Relaxed crystal structures

NaTa2Se4 (Imm2), relaxed in r2SCAN:
{"group": "Imm2", "cell": {"a": 3.509, "b": 15.301, "c": 6.031}, "sites": [["Na", "2a", 0, 0, 0], ["Ta", "4d", 0, 0.2504, 0.0026], ["Se", "4d", 0, 0.1426, 0.3379], ["Se", "4d", 0, 0.3574, 0.3355]]}

InTa2Se4 (Imm2), relaxed in r2SCAN:
{"group": "Imm2", "cell": {"a": 3.488, "b": 16.576, "c": 6.034}, "sites": [["In", "2a", 0, 0, 0], ["Ta", "4d", 0, 0.2501, -0.0225], ["Se", "4d", 0, 0.1506, 0.3121], ["Se", "4d", 0, 0.3492, 0.3098]]}

PbTa2Se4 (Imm2), relaxed in r2SCAN:
{"group": "Imm2", "cell": {"a": 3.473, "b": 16.285, "c": 6.066}, "sites": [["Pb", "2b", 0.5, 0, 0], ["Ta", "4d", 0, 0.2509, 0.5622], ["Se", "4d", 0, 0.1485, 0.2346], ["Se", "4d", 0, 0.3509, 0.2248]]}

KTa2Se4 (Imm2), relaxed in r2SCAN:
{"group": "Imm2", "cell": {"a": 3.53, "b": 16.786, "c": 6.037}, "sites": [["K", "2a", 0, 0, 0], ["Ta", "4d", 0, 0.2499, 0.0038], ["Se", "4d", 0, 0.1524, 0.3398], ["Se", "4d", 0, 0.3475, 0.3365]]}

BaTa2Se4 (Imm2), relaxed in r2SCAN:
{"group": "Imm2", "cell": {"a": 3.616, "b": 16.253, "c": 6.002}, "sites": [["Ba", "2a", 0, 0, 0], ["Ta", "4d", 0, 0.2493, 0.005], ["Se", "4d", 0, 0.1489, 0.3466], ["Se", "4d", 0, 0.35, 0.3376]]}

Ta2HSe4 (R3m), relaxed in r2SCAN:
{"group": "R3m", "cell": {"a": 3.451, "c": 41.155}, "sites": [["Ta", "3a", 0, 0, 0], ["Ta", "3a", 0, 0, 0.5006], ["H", "3a", 0, 0, 0.6666], ["Se", "3a", 0, 0, 0.2911], ["Se", "3a", 0, 0, 0.3756], ["Se", "3a", 0, 0, 0.7934], ["Se", "3a", 0, 0, 0.8745]]}

Ta2HSe4 (R3m), relaxed in PBE:
{"group": "R3m", "cell": {"a": 3.455, "c": 44.324}, "sites": [["Ta", "3a", 0, 0, 0], ["Ta", "3a", 0, 0, 0.5011], ["H", "3a", 0, 0, 0.6666], ["Se", "3a", 0, 0, 0.2937], ["Se", "3a", 0, 0, 0.3729], ["Se", "3a", 0, 0, 0.7965], ["Se", "3a", 0, 0, 0.8723]]}

TaB2Se4 (P3m1), relaxed in r2SCAN:
{"group": "P3m1", "cell": {"a": 3.358, "c": 14.062}, "sites": [["Ta", "1a", 0, 0, 0], ["Se", "1b", "1/3", "2/3", 0.1208], ["Se", "1b", "1/3", "2/3", 0.8793], ["Se", "1a", 0, 0, 0.3763], ["B", "1b", "1/3", "2/3", 0.4402], ["B", "1b", "1/3", "2/3", 0.5598], ["Se", "1c", "2/3", "1/3", 0.6237]]}

TaB2Se4 (P3m1), relaxed in PBE:
{"group": "P3m1", "cell": {"a": 3.363, "c": 15.074}, "sites": [["Ta", "1a", 0, 0, 0], ["Se", "1b", "1/3", "2/3", 0.1136], ["Se", "1b", "1/3", "2/3", 0.8864], ["Se", "1a", 0, 0, 0.383], ["B", "1b", "1/3", "2/3", 0.4433], ["B", "1b", "1/3", "2/3", 0.555], ["Se", "1c", "2/3", "1/3", 0.6153]]}

Ge2TaSe4 (P3m1), relaxed in r2SCAN:
{"group": "P3m1", "cell": {"a": 3.558, "c": 16.305}, "sites": [["Ta", "1a", 0, 0, 0], ["Se", "1b", "1/3", "2/3", 0.1005], ["Se", "1b", "1/3", "2/3", 0.8999], ["Ge", "1a", 0, 0, 0.3041], ["Se", "1c", "2/3", "1/3", 0.3929], ["Se", "1a", 0, 0, 0.6074], ["Ge", "1c", "2/3", "1/3", 0.696]]}

PbTa2Se4 (R3m), relaxed in r2SCAN:
{"group": "R3m", "cell": {"a": 3.474, "c": 47.959}, "sites": [["Pb", "3a", 0, 0, 0], ["Ta", "3a", 0, 0, 0.4316], ["Ta", "3a", 0, 0, 0.2355], ["Se", "3a", 0, 0, 0.0637], ["Se", "3a", 0, 0, 0.9366], ["Se", "3a", 0, 0, 0.1325], ["Se", "3a", 0, 0, 0.868]]}

SnTa2Se4 (R3m), relaxed in PBE:
{"group": "R3m", "cell": {"a": 3.46, "c": 48.382}, "sites": [["Sn", "3a", 0, 0, 0], ["Ta", "3a", 0, 0, 0.4295], ["Ta", "3a", 0, 0, 0.2372], ["Se", "3a", 0, 0, 0.0615], ["Se", "3a", 0, 0, 0.9385], ["Se", "3a", 0, 0, 0.1307], ["Se", "3a", 0, 0, 0.8693]]}

CuTa2Se4 (Pm), relaxed in PBE:
{"group": "Pm", "cell": {"a": 6.086, "b": 3.521, "c": 7.173, "beta": 105.6}, "sites": [["Ta", "1a", 0, 0, 0], ["Ta", "1b", 0.5139, 0.5, -0.0059], ["Cu", "1a", 0.1533, 0, 0.4221], ["Se", "1a", 0.4233, 0, 0.2309], ["Se", "1a", 0.2626, 0, 0.7612], ["Se", "1b", 0.9084, 0.5, 0.245], ["Se", "1b", 0.7676, 0.5, 0.7562]]}

TlTa2Se4 (Imm2), relaxed in r2SCAN:
{"group": "Imm2", "cell": {"a": 3.508, "b": 16.855, "c": 6.038}, "sites": [["Tl", "2a", 0, 0, 0], ["Ta", "4d", 0, 0.2499, -0.0101], ["Se", "4d", 0, 0.1526, 0.3253], ["Se", "4d", 0, 0.3472, 0.322]]}
